Relaxed structures from a DFT study of Sn on B's site in Al7BN8 (Cm)

They can include metastable forms and reference structures, such as a clean host or a free molecule. Learned potentials proposed many of the starting structures, and made any amorphous part.

A periodic cell (Al42B5N48Sn, charge +1), relaxed in r2SCAN:
96
Lattice="9.7657 0 0.0055 4.8829 -9.1373 0.0027 -0.0177 0 -10.5579" pbc="T T T"
Al -0.003 0 -10.555
Al 5.003 -6.082 -10.543
N 12.902 -6.096 -10.54
Al 9.886 -3.055 -10.54
N 8.02 -3.042 -10.543
N 3.117 0 -10.508
Al 5.002 0 -10.544
Al 7.365 -7.573 -9.736
N 10.392 -7.584 -9.678
Al 12.253 -7.589 -9.683
Al 2.483 -1.565 -9.739
N 5.51 -1.553 -9.681
Al 7.37 -1.55 -9.686
N 5.487 -7.632 -9.625
Al 2.485 -4.626 -9.65
N 10.371 -4.594 -9.624
N 5.488 -4.543 -9.627
Al 7.368 -4.513 -9.647
N 10.371 -1.505 -9.623
N 8.04 -7.431 -7.971
N 3.158 -1.708 -7.974
Al 4.833 -7.557 -7.884
Al 9.94 -7.55 -7.898
Al 4.945 -4.596 -7.856
Al 9.828 -4.541 -7.853
Al 5.058 -1.587 -7.901
Al 9.716 -1.579 -7.881
N 12.713 -7.491 -7.807
N 3.034 -4.759 -7.8
N 7.917 -4.38 -7.797
N 7.831 -1.646 -7.811
N 5.365 -9.136 -7.01
N 5.537 -6.111 -6.997
N 10.592 -6.054 -6.993
B 12.206 -6.086 -6.995
Al 7.373 -5.977 -6.983
Al 2.49 -3.162 -6.986
N 5.71 -3.082 -6.995
B 7.323 -3.053 -6.998
N 10.42 -3.025 -6.994
Sn 2.536 -0.001 -7.019
N 5.435 0.001 -6.988
Al 7.331 -0.001 -6.974
N 12.753 -6.095 -5.398
N 7.871 -3.043 -5.401
Al 4.881 -6.097 -5.272
N 8.004 -6.101 -5.255
N 3.121 -3.037 -5.258
Al 9.764 -3.04 -5.27
Al 9.887 -6.082 -5.245
Al 5.004 -3.056 -5.248
Al 0.009 0 -5.196
Al 4.97 0 -5.176
N 7.923 0 -5.231
N 3.086 0 -5.049
N 5.501 -4.602 -4.362
Al 7.382 -4.59 -4.364
Al 2.499 -4.549 -4.367
N 10.384 -4.534 -4.359
N 5.488 -7.6 -4.348
N 10.395 -7.601 -4.326
Al 12.257 -7.62 -4.337
Al 7.37 -7.532 -4.255
Al 2.486 -1.606 -4.258
N 5.513 -1.536 -4.328
Al 7.375 -1.518 -4.339
N 10.371 -1.537 -4.346
Al 4.957 -7.624 -2.559
Al 9.852 -7.588 -2.553
Al 4.965 -4.564 -2.584
Al 9.847 -4.573 -2.582
Al 4.969 -1.549 -2.556
Al 9.841 -1.513 -2.557
N 12.814 -7.742 -2.507
N 7.935 -7.461 -2.46
N 7.932 -4.689 -2.532
N 3.05 -4.451 -2.535
N 3.051 -1.678 -2.464
N 7.932 -1.397 -2.51
N 5.715 -6.088 -1.734
B 7.355 -6.068 -1.711
N 10.442 -6.074 -1.712
Al 12.279 -6.087 -1.705
B 2.472 -3.072 -1.714
N 5.56 -3.063 -1.715
Al 7.396 -3.052 -1.707
N 10.598 -3.049 -1.732
N 0.677 0 -1.71
Al 2.514 -0.001 -1.692
N 5.711 0.001 -1.739
B 7.35 -0.001 -1.722
N 7.875 -6.043 -0.151
N 2.992 -3.096 -0.154
N 7.887 -0.001 -0.129
Al 9.776 -6.076 -0.009
Al 4.893 -3.062 -0.011

A periodic cell (Al42B5N48Sn, charge -1), relaxed in r2SCAN:
96
Lattice="9.7657 0 0.0055 4.8829 -9.1373 0.0027 -0.0177 0 -10.5579" pbc="T T T"
Al 4.905 -9.119 -10.541
Al 9.902 -9.119 -10.542
Al 5 -6.06 -10.531
N 12.898 -6.048 -10.524
Al 4.805 -3.018 -10.49
N 8.046 -3.036 -10.539
N 3.129 -0.011 -10.503
Al 7.375 -7.57 -9.704
N 10.387 -7.564 -9.678
Al 12.249 -7.555 -9.67
Al 2.528 -1.623 -9.719
N 5.595 -1.5 -9.717
Al 7.419 -1.528 -9.685
N 5.487 -7.611 -9.618
N 10.4 -4.569 -9.62
Al 2.546 -4.513 -9.595
N 5.499 -4.534 -9.63
Al 7.368 -4.5 -9.631
N 10.394 -1.496 -9.62
N 3.502 -2.582 -8.456
N 8.016 -7.364 -7.961
Al 5.044 -1.671 -7.961
Al 9.884 -7.575 -7.896
Al 4.807 -7.516 -7.867
Al 4.842 -4.495 -7.879
Al 9.75 -1.537 -7.862
N 12.68 -7.534 -7.805
Al 9.846 -4.552 -7.85
N 7.94 -4.36 -7.785
N 7.865 -1.657 -7.808
N 2.963 -4.933 -7.727
Al 2.522 -3.229 -7.055
Sn 2.514 -0.12 -7.141
N 5.268 -9.065 -6.987
B 12.173 -6.158 -6.997
N 10.554 -6.099 -6.979
N 5.501 -6.044 -7.006
Al 7.342 -5.951 -6.988
N 5.778 -3.079 -6.971
B 7.349 -3.052 -6.998
N 10.447 -3.016 -7.004
N 5.421 -0.052 -7.019
Al 7.333 -0.032 -6.975
N 12.738 -6.127 -5.364
N 7.897 -3.03 -5.373
Al 4.865 -6.076 -5.278
N 3.126 -3.029 -5.304
Al 5.014 -3.042 -5.261
Al 9.781 -3.023 -5.279
Al 4.869 -9.104 -5.2
N 12.775 -9.134 -5.206
N 7.977 -6.074 -5.246
Al 9.857 -6.085 -5.249
Al 4.924 0 -5.207
N 7.94 -9.088 -5.063
Al 2.496 -4.552 -4.405
N 5.494 -4.582 -4.35
Al 7.372 -4.57 -4.357
N 10.379 -4.533 -4.375
N 10.366 -1.512 -4.36
N 5.469 -7.574 -4.335
N 10.37 -7.604 -4.328
Al 12.231 -7.622 -4.318
Al 7.354 -7.525 -4.268
Al 2.489 -1.563 -4.323
N 5.501 -1.524 -4.327
Al 7.362 -1.512 -4.33
Al 4.951 -7.604 -2.551
Al 9.836 -7.575 -2.555
Al 9.832 -4.559 -2.597
N 3.039 -4.452 -2.591
Al 4.953 -4.538 -2.572
Al 4.954 -1.541 -2.554
Al 9.834 -1.496 -2.572
N 12.804 -7.727 -2.49
N 7.921 -7.442 -2.455
N 7.919 -4.671 -2.527
N 3.037 -1.655 -2.527
N 7.925 -1.382 -2.501
B 2.463 -3.062 -1.779
N 10.568 -3.035 -1.775
N 5.56 -9.125 -1.709
N 10.591 -9.116 -1.742
B 12.239 -9.114 -1.71
N 5.706 -6.07 -1.726
B 7.353 -6.057 -1.699
N 10.434 -6.056 -1.717
Al 12.275 -6.052 -1.693
N 5.539 -3.043 -1.68
Al 7.378 -3.036 -1.684
Al 2.517 -0.004 -1.695
N 2.942 -3.083 -0.326
N 12.797 -9.104 -0.127
N 7.881 -6.035 -0.149
Al 9.788 -6.048 0.003
Al 9.936 -3.044 0.006

A periodic cell (Al42B5N48Sn, atomic moments summing to 0.7 μB), relaxed in r2SCAN:
96
Lattice="9.7657 0 0.0055 4.8829 -9.1373 0.0027 -0.0177 0 -10.5579" pbc="T T T"
Al 5.006 -6.08 -10.541
N 12.906 -6.091 -10.539
Al 9.89 -3.059 -10.537
N 8.024 -3.05 -10.542
Al 0.009 -0.001 -10.545
N 3.12 -0.001 -10.514
Al 5.006 -0.001 -10.544
Al 7.377 -7.567 -9.715
N 10.414 -7.59 -9.692
Al 12.264 -7.589 -9.684
Al 2.495 -1.573 -9.719
Al 7.38 -1.552 -9.688
N 5.532 -1.548 -9.696
N 5.488 -7.626 -9.622
Al 2.489 -4.619 -9.641
N 10.37 -4.599 -9.62
N 5.487 -4.54 -9.624
Al 7.372 -4.522 -9.639
N 10.371 -1.512 -9.618
N 8.108 -7.267 -8.032
N 3.229 -1.878 -8.038
Al 4.827 -7.563 -7.872
Al 9.947 -7.536 -7.907
Al 4.934 -4.585 -7.851
Al 5.065 -1.604 -7.911
Al 9.709 -1.574 -7.868
N 12.703 -7.486 -7.811
N 3.029 -4.796 -7.791
Al 9.818 -4.554 -7.847
N 7.912 -4.346 -7.787
N 7.819 -1.656 -7.815
Sn 2.526 -0.004 -7.108
N 5.257 -9.136 -6.991
N 5.536 -6.105 -6.997
N 10.606 -6.054 -6.983
B 12.207 -6.096 -7
Al 7.376 -5.953 -6.989
Al 2.494 -3.188 -6.993
N 5.724 -3.087 -6.986
B 7.325 -3.047 -7.002
N 10.419 -3.032 -6.995
N 5.454 -0.002 -7.004
Al 7.36 -0.003 -6.97
N 12.76 -6.104 -5.385
N 7.877 -3.037 -5.387
Al 4.885 -6.102 -5.272
N 7.998 -6.094 -5.254
Al 5 -3.055 -5.252
N 3.116 -3.047 -5.257
Al 9.767 -3.038 -5.269
Al 9.882 -6.085 -5.249
Al -0.006 -0.001 -5.193
Al 4.948 -0.001 -5.196
N 7.902 -0.001 -5.205
N 3.079 -0.001 -5.051
Al 2.497 -4.556 -4.369
N 5.499 -4.601 -4.36
Al 7.379 -4.585 -4.366
N 10.382 -4.538 -4.357
N 5.483 -7.602 -4.341
N 10.387 -7.602 -4.328
Al 12.246 -7.621 -4.33
Al 7.369 -7.548 -4.274
Al 2.487 -1.592 -4.278
N 5.505 -1.536 -4.331
Al 7.364 -1.52 -4.333
N 10.367 -1.538 -4.339
Al 4.954 -7.623 -2.557
Al 9.841 -7.589 -2.559
Al 4.96 -4.565 -2.584
Al 9.842 -4.574 -2.582
Al 4.958 -1.55 -2.562
Al 9.839 -1.516 -2.554
N 12.809 -7.744 -2.5
N 7.925 -7.454 -2.468
N 7.928 -4.683 -2.538
N 3.046 -4.458 -2.542
N 3.041 -1.687 -2.472
N 7.928 -1.398 -2.502
N 5.711 -6.086 -1.736
B 7.357 -6.07 -1.714
N 10.437 -6.076 -1.712
Al 12.275 -6.087 -1.7
B 2.475 -3.072 -1.716
N 5.555 -3.063 -1.715
Al 7.392 -3.054 -1.702
N 10.594 -3.052 -1.733
N 0.676 0 -1.708
Al 2.515 -0.002 -1.698
N 5.707 0 -1.745
B 7.351 -0.003 -1.72
N 7.867 -6.044 -0.173
N 2.984 -3.097 -0.177
N 7.9 -0.002 -0.131
Al 9.768 -6.084 -0.001
Al 4.886 -3.055 -0.005

A periodic cell (Al105B14N120Sn, charge +1), relaxed in r2SCAN:
240
Lattice="9.7746 -9.1373 5.2844 -9.7746 -9.1373 -5.2844 4.8652 -9.1373 -10.5552" pbc="T T T"
N -1.739 -19.984 -13.254
N -1.74 -16.565 -13.254
Al -4.938 -16.683 -13.167
Al 0.053 -22.881 -13.133
Al 0.053 -13.668 -13.132
N 0.824 -21.357 -12.273
Sn -2.36 -18.275 -12.3
N 0.549 -18.275 -12.265
N -4.247 -15.231 -12.277
N 0.824 -15.192 -12.273
Al -2.409 -15.104 -12.263
N 2.971 -21.332 -10.668
N 2.971 -15.217 -10.668
N -1.928 -12.18 -10.679
Al -4.918 -15.232 -10.556
Al -0.032 -12.179 -10.554
N 3.113 -24.37 -10.527
Al 0.116 -21.328 -10.523
Al 4.865 -21.323 -10.546
Al 0.074 -18.275 -10.452
N 3.091 -18.275 -10.528
N -1.774 -15.239 -10.535
Al 0.116 -15.222 -10.523
Al 4.865 -15.226 -10.546
N 3.113 -12.18 -10.527
Al 4.857 -9.137 -10.546
N -1.811 -18.275 -10.328
Al 2.444 -10.694 -9.653
N 5.486 -25.908 -9.625
Al 2.471 -22.881 -9.637
N 5.484 -22.821 -9.627
N 0.632 -19.805 -9.605
Al 2.505 -19.784 -9.623
N 5.468 -19.82 -9.628
Al 2.505 -16.766 -9.623
N -4.294 -16.732 -9.629
N 0.631 -16.745 -9.605
N 5.469 -16.729 -9.628
N -4.285 -13.74 -9.643
Al -2.405 -13.728 -9.637
N 0.589 -13.673 -9.628
Al 2.471 -13.668 -9.637
N 5.484 -13.728 -9.627
N 0.575 -10.683 -9.636
N 5.486 -10.641 -9.625
Al -2.415 -16.668 -9.533
Al 4.933 -22.842 -7.852
Al -4.825 -13.701 -7.864
Al 4.933 -13.707 -7.852
Al -4.82 -10.674 -7.864
Al 4.836 -10.728 -7.882
Al 0.051 -10.649 -7.854
N 3.018 -22.969 -7.794
N 7.91 -22.65 -7.796
N 7.903 -19.908 -7.794
Al 0.07 -19.819 -7.829
Al 4.941 -19.783 -7.845
Al 9.821 -19.801 -7.847
N 3.028 -19.673 -7.783
N 3.029 -16.877 -7.783
Al 4.941 -16.766 -7.845
Al 0.071 -16.731 -7.829
Al 9.821 -16.749 -7.847
N 7.903 -16.642 -7.794
N 7.91 -13.9 -7.796
N -1.86 -13.835 -7.795
Al 0.054 -13.719 -7.848
N 3.019 -13.581 -7.794
N -6.739 -10.79 -7.803
N 2.964 -10.805 -7.806
N -1.864 -10.535 -7.8
N 2.964 -7.47 -7.806
N -1.851 -16.603 -7.739
N 0.65 -21.329 -6.975
Al 2.489 -21.322 -6.97
N 5.691 -21.315 -7.009
B 7.325 -21.293 -7
N 10.416 -21.307 -6.98
N 0.809 -18.275 -7.004
B 2.443 -18.275 -6.983
N 5.526 -18.275 -6.984
Al 7.363 -18.275 -6.973
N 10.576 -18.275 -7.001
B 7.325 -15.256 -7
N -4.075 -15.229 -7.008
B -2.439 -15.226 -6.967
N 0.65 -15.22 -6.975
Al 2.489 -15.228 -6.97
N 5.691 -15.234 -7.009
N 10.416 -15.242 -6.98
Al 7.366 -12.308 -6.979
B -7.319 -12.206 -7.02
N -4.233 -12.19 -7.009
Al -2.394 -12.185 -6.986
N 0.792 -12.187 -7.007
B 2.411 -12.188 -6.997
N 5.528 -12.181 -6.992
N -4.074 -9.137 -7.026
B -2.441 -9.137 -7.006
N 0.636 -9.137 -6.993
Al 2.471 -9.137 -6.977
N 5.364 -9.137 -7.008
N -6.785 -12.222 -5.451
N 2.967 -18.274 -5.391
N 12.732 -18.275 -5.38
N -1.918 -15.223 -5.377
N 7.846 -15.232 -5.394
N 2.957 -12.174 -5.4
N -1.903 -9.137 -5.411
N 2.957 -6.1 -5.4
Al 5.003 -21.321 -5.251
Al 4.866 -18.274 -5.27
Al 9.868 -18.275 -5.25
Al -0.017 -15.227 -5.262
Al 5.003 -15.228 -5.251
Al 9.743 -15.233 -5.27
Al -4.882 -12.194 -5.296
N -1.76 -12.196 -5.259
Al 0.109 -12.193 -5.252
Al 4.857 -12.179 -5.271
N 8.001 -12.173 -5.251
Al -4.744 -9.137 -5.269
Al -0.012 -9.137 -5.277
Al 0.108 -6.082 -5.252
N 3.128 -21.324 -5.248
Al 0.12 -18.275 -5.242
N 7.997 -18.275 -5.249
N 3.128 -15.225 -5.248
N -6.637 -9.137 -5.246
N 3.045 -9.137 -5.225
Al 4.886 -9.137 -5.187
Al -7.278 -10.699 -4.472
Al -7.278 -7.576 -4.472
Al 2.487 -19.832 -4.362
N 5.485 -19.773 -4.356
Al 7.364 -19.764 -4.358
Al -2.398 -16.784 -4.352
N 5.486 -16.776 -4.356
Al 7.365 -16.786 -4.358
Al 2.487 -16.717 -4.362
N 10.35 -16.729 -4.352
Al 12.219 -16.719 -4.369
N -4.284 -13.681 -4.353
Al -2.4 -13.674 -4.356
N 0.605 -13.731 -4.35
Al 2.482 -13.734 -4.368
N 5.49 -13.672 -4.358
Al 7.369 -13.684 -4.353
N -4.238 -10.69 -4.397
Al -2.366 -10.691 -4.39
N -4.238 -7.584 -4.397
Al -2.367 -7.583 -4.39
Al 2.482 -4.54 -4.368
N 0.606 -19.824 -4.349
N 0.606 -16.726 -4.349
N 10.363 -13.739 -4.344
N 5.48 -10.679 -4.345
N 0.57 -10.642 -4.345
Al 2.444 -10.638 -4.347
N 0.57 -7.632 -4.345
Al 2.444 -7.635 -4.347
N 0.604 -4.544 -4.35
Al 7.359 -10.744 -4.25
Al 0.072 -16.764 -2.572
Al 9.826 -16.763 -2.57
Al 4.954 -16.736 -2.58
Al 0.069 -13.693 -2.576
Al 4.949 -13.709 -2.579
Al 9.828 -13.693 -2.564
Al -4.701 -10.728 -2.622
Al 0.045 -10.67 -2.565
Al 4.934 -10.65 -2.557
Al 0.045 -7.604 -2.566
Al 4.935 -7.623 -2.557
Al -4.702 -7.547 -2.622
Al 0.069 -4.581 -2.575
N -1.845 -16.88 -2.511
N 7.911 -16.877 -2.516
N 3.036 -16.621 -2.518
N 3.032 -13.817 -2.532
N -1.845 -13.583 -2.513
N 7.914 -13.576 -2.511
N -1.882 -10.782 -2.514
N 7.923 -10.809 -2.455
N 3.022 -10.532 -2.515
N 3.022 -7.742 -2.516
N -1.882 -7.492 -2.515
N -1.845 -4.691 -2.513
N 3.032 -4.457 -2.532
N 0.663 -18.275 -1.702
Al 2.504 -18.274 -1.711
Al -2.385 -15.234 -1.7
N 0.821 -15.224 -1.735
B 2.455 -15.206 -1.736
N 5.542 -15.221 -1.725
Al 7.38 -15.227 -1.702
N 10.567 -15.225 -1.723
B 12.186 -15.224 -1.713
B -2.423 -12.211 -1.701
N 0.648 -12.179 -1.71
Al 2.489 -12.178 -1.701
N 5.699 -12.181 -1.724
B 7.335 -12.185 -1.683
Al -2.415 -9.137 -1.696
N 0.802 -9.137 -1.73
B 2.436 -9.137 -1.712
N 5.537 -9.137 -1.707
Al 7.379 -9.137 -1.669
B -2.423 -6.063 -1.701
N 0.648 -6.095 -1.71
Al 2.489 -6.096 -1.701
Al -2.385 -3.04 -1.699
N 0.821 -3.05 -1.735
N 2.99 -15.19 -0.167
N 7.856 -12.188 -0.093
N 2.972 -9.137 -0.12
Al 0.12 -15.22 0.017
Al 4.892 -15.217 -0.012
N 8.014 -15.216 0.025
N 3.132 -12.169 0.022
Al 5.008 -12.178 0.031
Al 9.757 -12.185 0.022
Al 0.115 -9.137 0.027
Al 4.874 -9.137 0.012
N 8.018 -9.137 0.049
N 3.132 -6.106 0.022
Al 5.009 -6.097 0.031
Al 0.12 -3.054 0.017
Al 2.499 -13.655 0.907
N 5.49 -13.73 0.931
Al 7.375 -13.737 0.929
Al 2.488 -10.684 0.917
N 5.495 -10.633 0.931
Al 7.377 -10.628 0.933
Al 2.488 -7.59 0.917
N 5.495 -7.642 0.931
Al 2.499 -4.62 0.907
Al 9.846 -10.648 2.713
N 7.93 -10.532 2.774
B 7.341 -9.137 3.571

A periodic cell (Al105B14N120Sn, charge -1), relaxed in r2SCAN:
240
Lattice="9.7746 -9.1373 5.2844 -9.7746 -9.1373 -5.2844 4.8652 -9.1373 -10.5552" pbc="T T T"
N -1.417 -20.846 -13.718
N -1.739 -16.491 -13.26
Al -4.949 -16.671 -13.164
Al 0.049 -13.688 -13.131
Sn -2.386 -18.396 -12.411
N 0.899 -21.379 -12.26
N 0.534 -18.331 -12.308
N -4.256 -15.216 -12.274
N 0.833 -15.213 -12.278
Al -2.413 -15.103 -12.262
N 2.999 -21.34 -10.659
N 2.988 -15.224 -10.673
N -1.922 -12.186 -10.674
Al -4.923 -15.229 -10.557
Al -0.027 -12.189 -10.556
N 3.115 -24.372 -10.544
Al 0.127 -21.332 -10.547
Al 0.027 -18.286 -10.495
N 3.094 -18.284 -10.548
N -1.777 -15.228 -10.529
Al 0.109 -15.231 -10.532
N 3.127 -12.189 -10.537
Al 4.876 -9.153 -10.537
N -1.836 -18.25 -10.315
Al 2.458 -10.706 -9.656
N 5.485 -25.912 -9.627
Al 2.473 -22.885 -9.648
N 5.494 -22.833 -9.631
N 0.627 -19.804 -9.624
Al 2.499 -19.787 -9.643
N 5.476 -19.823 -9.633
N 0.63 -16.761 -9.63
Al 2.5 -16.777 -9.647
N -4.312 -16.72 -9.621
N 5.469 -16.737 -9.631
N -4.288 -13.736 -9.641
Al -2.41 -13.729 -9.633
N 0.599 -13.684 -9.634
Al 2.484 -13.678 -9.643
N 5.515 -13.722 -9.625
N 0.586 -10.693 -9.642
N 5.506 -10.657 -9.623
Al -2.426 -16.671 -9.548
Al 4.929 -22.843 -7.859
Al 0.06 -19.822 -7.854
Al 4.934 -19.795 -7.854
Al 4.93 -16.79 -7.85
Al 0.063 -16.736 -7.854
Al -4.833 -13.696 -7.857
Al 0.054 -13.724 -7.855
Al 4.955 -13.724 -7.856
Al 9.742 -13.682 -7.872
N -6.742 -10.774 -7.858
Al -4.826 -10.686 -7.86
Al 0.068 -10.655 -7.855
Al 4.858 -10.714 -7.874
N 3.013 -22.963 -7.809
N 7.906 -22.634 -7.787
N 7.908 -19.927 -7.795
Al 9.825 -19.808 -7.849
N 3.022 -19.676 -7.801
N 3.018 -16.892 -7.8
N 7.901 -16.719 -7.792
Al 9.815 -16.746 -7.85
N -1.859 -13.832 -7.795
N 3.031 -13.595 -7.801
N 2.972 -10.829 -7.812
N -1.851 -10.545 -7.797
N 2.946 -7.441 -7.824
N -1.859 -16.592 -7.74
N 7.852 -14.096 -7.719
B -7.325 -12.224 -7.066
N 0.642 -21.33 -6.991
Al 2.48 -21.322 -6.99
N 5.686 -21.318 -7.015
B 7.334 -21.305 -7.014
N 10.42 -21.319 -6.985
N 0.798 -18.279 -7.019
B 2.438 -18.275 -7.004
N 5.52 -18.297 -6.985
Al 7.359 -18.312 -6.968
N 10.58 -18.28 -7.005
N 5.655 -15.281 -7.001
B 7.316 -15.322 -6.999
N -4.078 -15.231 -7.006
B -2.438 -15.233 -6.969
N 0.651 -15.231 -6.986
Al 2.493 -15.238 -6.979
N 10.399 -15.221 -7.004
Al 7.398 -12.4 -7.038
N -4.247 -12.193 -6.985
Al -2.409 -12.19 -6.972
N 0.804 -12.198 -7.014
B 2.424 -12.19 -7.013
N 5.551 -12.188 -7.005
N -4.062 -9.14 -7.034
B -2.423 -9.142 -7.006
N 0.673 -9.142 -7.005
Al 2.528 -9.136 -6.978
N 5.226 -9.096 -6.991
N -6.827 -12.231 -5.623
N 2.962 -18.277 -5.413
N 12.743 -18.284 -5.382
N 7.84 -15.275 -5.355
N -1.911 -15.228 -5.377
N 2.971 -12.183 -5.404
N -1.862 -9.13 -5.427
N 2.951 -6.105 -5.415
N 3.122 -21.326 -5.271
Al 5 -21.326 -5.257
Al 0.112 -18.277 -5.258
Al 4.864 -18.29 -5.271
Al 9.869 -18.285 -5.255
Al -0.013 -15.233 -5.269
N 3.124 -15.24 -5.251
Al 5 -15.248 -5.25
Al 9.736 -15.239 -5.288
N -1.735 -12.209 -5.263
Al 0.125 -12.204 -5.258
Al 4.874 -12.183 -5.288
N 8.011 -12.183 -5.285
Al -4.725 -9.146 -5.271
Al 0.022 -9.138 -5.288
Al 0.105 -6.088 -5.264
N 7.997 -18.296 -5.244
Al -4.942 -12.174 -5.237
N -6.62 -9.169 -5.238
N 3.025 -9.137 -5.198
Al 4.875 -9.126 -5.186
Al -7.236 -10.779 -4.461
N 0.597 -19.825 -4.369
Al 2.48 -19.83 -4.387
N 5.489 -19.785 -4.356
Al 7.367 -19.781 -4.351
Al -2.401 -16.785 -4.358
N 5.481 -16.796 -4.352
N 0.604 -16.736 -4.353
Al 2.485 -16.73 -4.363
N 10.355 -16.737 -4.368
Al 12.222 -16.72 -4.384
N -4.279 -13.696 -4.362
Al -2.408 -13.673 -4.355
N 0.623 -13.742 -4.356
Al 2.497 -13.742 -4.375
N 5.492 -13.683 -4.37
Al 7.375 -13.695 -4.371
N 10.364 -13.745 -4.355
N -4.149 -10.667 -4.44
Al -2.318 -10.687 -4.403
N 0.583 -10.652 -4.35
N 5.475 -10.683 -4.354
Al -7.265 -7.6 -4.444
N -4.227 -7.589 -4.402
Al -2.359 -7.595 -4.393
N 0.596 -4.547 -4.37
Al 2.476 -4.549 -4.396
Al 7.364 -16.809 -4.347
Al 7.363 -10.732 -4.294
Al 2.455 -10.65 -4.346
N 0.574 -7.628 -4.345
Al 2.445 -7.63 -4.337
Al -4.715 -10.834 -2.694
Al 0.071 -16.774 -2.572
Al 4.952 -16.752 -2.579
Al 9.842 -16.774 -2.581
Al 0.082 -13.704 -2.582
Al 4.957 -13.719 -2.589
Al 9.824 -13.697 -2.58
Al 0.062 -10.678 -2.568
Al 4.941 -10.655 -2.569
Al -4.739 -7.572 -2.629
Al 0.047 -7.61 -2.564
Al 4.932 -7.62 -2.554
Al 0.062 -4.591 -2.593
N 3.025 -4.485 -2.587
N -1.848 -16.885 -2.515
N 7.924 -16.89 -2.515
N 3.036 -16.638 -2.519
N 3.041 -13.825 -2.538
N -1.818 -13.597 -2.521
N 7.912 -13.582 -2.521
N -1.843 -10.789 -2.524
N 7.912 -10.822 -2.471
N 3.03 -10.542 -2.513
N 3.02 -7.74 -2.502
N -1.875 -7.509 -2.519
N -1.85 -4.703 -2.525
N 0.789 -3.058 -1.777
N 0.663 -18.286 -1.704
Al 2.509 -18.298 -1.703
Al -2.403 -15.227 -1.714
N 0.826 -15.236 -1.741
B 2.462 -15.223 -1.729
N 5.544 -15.231 -1.732
Al 7.383 -15.237 -1.711
N 10.558 -15.226 -1.733
B 12.18 -15.234 -1.733
B -2.405 -12.234 -1.697
N 0.664 -12.191 -1.713
Al 2.502 -12.189 -1.704
N 5.696 -12.189 -1.731
B 7.335 -12.185 -1.7
Al -2.432 -9.167 -1.718
N 0.815 -9.141 -1.734
B 2.445 -9.133 -1.708
N 5.535 -9.141 -1.712
Al 7.377 -9.138 -1.691
B -2.424 -6.079 -1.707
N 0.648 -6.096 -1.715
Al 2.491 -6.082 -1.689
Al -2.377 -3.05 -1.706
N 2.99 -15.209 -0.18
N 7.85 -12.194 -0.1
N 2.974 -9.138 -0.119
Al 0.125 -15.232 0.012
Al 4.892 -15.234 -0.015
N 8.012 -15.222 0.017
Al 0.017 -12.195 0.007
N 3.132 -12.181 0.024
Al 5.007 -12.187 0.025
Al 9.751 -12.188 0.007
Al 0.116 -9.141 0.017
Al 4.874 -9.139 0.008
N 8.01 -9.141 0.034
Al 0.025 -6.08 0.014
N 3.127 -6.08 0.04
Al 5.003 -6.093 0.033
Al 0.148 -3.061 0.005
Al 2.508 -13.676 0.912
N 5.484 -13.739 0.927
Al 7.368 -13.749 0.921
Al 2.494 -10.688 0.915
N 5.491 -10.64 0.926
Al 7.373 -10.632 0.923
Al 2.492 -7.58 0.925
N 5.494 -7.648 0.926
Al 2.562 -4.532 0.961
Al 9.842 -10.653 2.697
N 7.925 -10.537 2.762
B 7.343 -9.142 3.565
